Relaxed structures: Fm-3m Li2Te(110) on F-43m ZnS(110)

2 cells of Li2Te(110) on 3 of ZnS(110), with [001] along [1-1-2]; the film is strained by +1.4% and +1.4% in the plane and −0.5% along its normal. The learned potential PET-MAD placed the film on the substrate, for up to three pairs of terminations. DFT then relaxed up to 6 Å on each side of the interface, with the rest of the substrate held and the rest of the film rigid, and the same atoms of each slab alone.

The interface (32 Li, 30 S, 16 Te and 30 Zn atoms), relaxed in r2SCAN+rVV10:
108
Lattice="3.7975 5.3705 0 -7.595 5.3705 0 0 0 50.4" pbc="T T F"
S -3.799 4.121 7.567
S -0.002 4.121 7.567
S -3.799 9.491 7.567
Zn -1.902 3.067 8.132
Zn 1.896 3.067 8.132
Zn -1.902 8.438 8.132
Zn -3.796 5.366 9.507
Zn 0.002 5.366 9.507
Zn -3.796 10.737 9.507
S -1.898 1.343 9.609
S -5.695 6.714 9.609
S -1.898 6.714 9.609
Zn -1.898 2.696 11.515
Zn 1.9 2.696 11.515
S -3.796 4.047 11.466
S 0.001 4.047 11.466
Zn -1.898 8.066 11.515
S -3.796 9.418 11.466
Zn 0 0 13.386
S -1.899 1.343 13.386
Zn -3.798 5.37 13.386
Zn 0 5.37 13.386
S -5.696 6.713 13.386
S -1.899 6.713 13.386
Zn -1.899 2.685 15.284
Zn 1.899 2.685 15.284
S -3.797 4.028 15.284
S 0 4.028 15.284
Zn -1.899 8.056 15.284
S -3.798 9.398 15.284
Zn 0 0 17.183
S -1.899 1.343 17.183
Zn -3.798 5.37 17.183
Zn 0 5.37 17.183
S -5.696 6.713 17.183
S -1.899 6.713 17.183
Zn -1.899 2.685 19.082
Zn 1.899 2.685 19.082
S -3.797 4.028 19.082
S 0 4.028 19.082
Zn -1.899 8.056 19.082
S -3.798 9.398 19.082
Zn -0.003 5.382 20.939
S 1.912 6.694 20.942
Zn -7.564 5.362 21.006
Zn -3.827 5.379 20.973
S -5.694 6.75 20.995
S -1.917 6.708 20.994
Zn -1.937 2.737 22.779
S -3.865 3.979 22.817
S 0.027 3.991 22.829
Zn -5.588 8.05 22.94
Zn -1.976 7.999 22.955
S -3.764 9.473 22.97
Zn -0.052 5.787 24.182
S -1.928 1.463 24.685
Zn 0.059 0.249 24.775
Zn -3.813 5.192 24.773
S -5.54 6.786 24.84
S -1.996 6.654 24.869
Li -1.113 2.909 26.824
Li -2.738 8.311 26.769
Te -3.842 3.643 27.027
Li 0.882 6.24 27.07
Li -5.178 6.062 27.191
Te -0.211 0.169 27.425
Te -0.199 4.627 29.163
Li 0.778 1.929 29.316
Li -2.973 4.736 29.339
Te -3.934 7.304 29.302
Li -1.118 7.398 29.264
Li 2.534 4.413 29.532
Te -0.172 0.606 31.564
Te -3.97 3.292 31.564
Li -1.124 3.287 31.564
Li -4.922 5.973 31.564
Li 0.78 5.981 31.563
Li -3.018 8.666 31.563
Li 0.78 1.953 33.843
Li -3.018 4.638 33.843
Te -0.172 4.634 33.844
Li 2.673 4.63 33.844
Te -3.97 7.319 33.844
Li -1.124 7.315 33.844
Te -0.172 0.606 36.123
Te -3.97 3.292 36.123
Li -1.124 3.287 36.124
Li -4.922 5.973 36.124
Li 0.78 5.981 36.123
Li -3.018 8.666 36.123
Li 0.78 1.953 38.403
Li -3.018 4.638 38.403
Te -0.172 4.634 38.403
Li 2.673 4.63 38.403
Te -3.97 7.319 38.403
Li -1.124 7.315 38.403
Te -0.172 0.606 40.7
Te -3.969 3.291 40.7
Li -1.116 3.299 40.672
Li -4.913 5.984 40.672
Li 0.765 5.965 40.676
Li -3.032 8.65 40.676
Li 0.905 2.129 42.746
Li 2.545 4.45 42.748
Li -2.892 4.814 42.746
Li -1.252 7.135 42.748
Te -0.173 4.632 42.912
Te -3.97 7.318 42.912

The strained slab of Fm-3m Li2Te(110) alone (32 Li and 16 Te atoms), relaxed in r2SCAN+rVV10:
48
Lattice="3.7975 5.3705 0 -7.595 5.3705 0 0 0 30.24" pbc="T T F"
Te -0.177 0.607 7.189
Te -3.968 3.292 7.19
Li -1.25 3.112 7.36
Li -5.051 5.794 7.368
Li 0.902 6.159 7.369
Li -2.895 8.844 7.369
Li 0.769 1.938 9.427
Li -3.025 4.623 9.43
Te -0.175 4.637 9.407
Li 2.676 4.641 9.431
Te -3.974 7.321 9.408
Li -1.117 7.335 9.431
Te -0.175 0.609 11.703
Te -3.973 3.294 11.703
Li -1.127 3.289 11.703
Li -4.925 5.975 11.703
Li 0.777 5.983 11.703
Li -3.021 8.668 11.703
Li 0.777 1.955 13.982
Li -3.021 4.641 13.982
Te -0.175 4.636 13.983
Li 2.67 4.632 13.983
Te -3.973 7.322 13.983
Li -1.127 7.317 13.983
Te -0.175 0.609 16.262
Te -3.973 3.294 16.262
Li -1.127 3.289 16.263
Li -4.925 5.975 16.263
Li 0.777 5.983 16.262
Li -3.021 8.668 16.262
Li 0.777 1.955 18.542
Li -3.021 4.641 18.542
Te -0.175 4.636 18.542
Li 2.67 4.632 18.543
Te -3.973 7.322 18.542
Li -1.127 7.317 18.543
Te -0.175 0.608 20.839
Te -3.972 3.293 20.839
Li -1.119 3.302 20.811
Li -4.916 5.987 20.811
Li 0.762 5.968 20.816
Li -3.035 8.653 20.816
Li 0.902 2.131 22.886
Li 2.542 4.452 22.887
Li -2.895 4.816 22.886
Li -1.255 7.138 22.887
Te -0.176 4.635 23.051
Te -3.973 7.32 23.051
